Relaxed crystal structures

Sr2CrMoO6 (C2/m), relaxed in r2SCAN+U:
{"group": "C2/m", "cell": {"a": 9.513, "b": 5.594, "c": 5.609, "beta": 126.12}, "sites": [["Sr", "4i", 0.2502, 0, 0.7525], ["Cr", "2a", 0, 0, 0], ["Mo", "2d", 0, 0.5, 0.5], ["O", "4i", 0.2542, 0, 0.289], ["O", "8j", 0.0187, 0.2486, 0.7704]]}

CuCrO(PO4) (C2/c), relaxed in r2SCAN+U:
{"group": "C2/c", "cell": {"a": 7.823, "b": 7.279, "c": 7.303, "beta": 125.92}, "sites": [["Cr", "4a", 0, 0, 0], ["Cu", "4d", 0.25, 0.25, 0.5], ["P", "4e", 0, 0.6221, 0.25], ["O", "4e", 0, 0.1115, 0.25], ["O", "8f", 0.3095, -0.0103, 0.1501], ["O", "8f", -0.0051, 0.7401, 0.0749]]}

FeCrO2(OH)2 (P21), relaxed in r2SCAN+U:
{"group": "P2_1", "cell": {"a": 4.398, "b": 4.916, "c": 5.982, "beta": 90}, "sites": [["Cr", "2a", 0.2348, 0, 0.8768], ["Fe", "2a", 0.2159, -0.0028, 0.3723], ["O", "2a", 0.4881, 0.3515, 0.8782], ["O", "2a", 0.4976, 0.3533, 0.3714], ["O", "2a", 0.0113, 0.6551, 0.8791], ["O", "2a", 0.0053, 0.6495, 0.3711], ["H", "2a", 0.3066, 0.4788, 0.8779], ["H", "2a", 0.3156, 0.4766, 0.3723]]}

CoCrO(PO4) (Pnma), relaxed in r2SCAN+U:
{"group": "Pnma", "cell": {"a": 7.251, "b": 6.403, "c": 7.383}, "sites": [["Co", "4a", 0, 0, 0], ["Cr", "4c", 0.3514, 0.75, 0.2253], ["P", "4c", 0.3821, 0.25, 0.1273], ["O", "4c", 0.0983, 0.75, 0.1444], ["O", "4c", 0.7898, 0.75, 0.9986], ["O", "4c", 0.059, 0.25, 0.4803], ["O", "8d", 0.8693, 0.4413, 0.2467]]}

CoCrO(PO4) (P4122), relaxed in r2SCAN+U:
{"group": "P4_122", "cell": {"a": 5.357, "c": 12.126}, "sites": [["Cr", "4a", 0, 0.2527, 0], ["Co", "4b", 0.5, 0.253, 0], ["P", "4c", 0.2415, 0.2415, 0.375], ["O", "4c", 0.7593, 0.7593, 0.375], ["O", "8d", 0.2383, 0.9959, 0.0547], ["O", "8d", 0.2381, 0.5153, 0.0576]]}
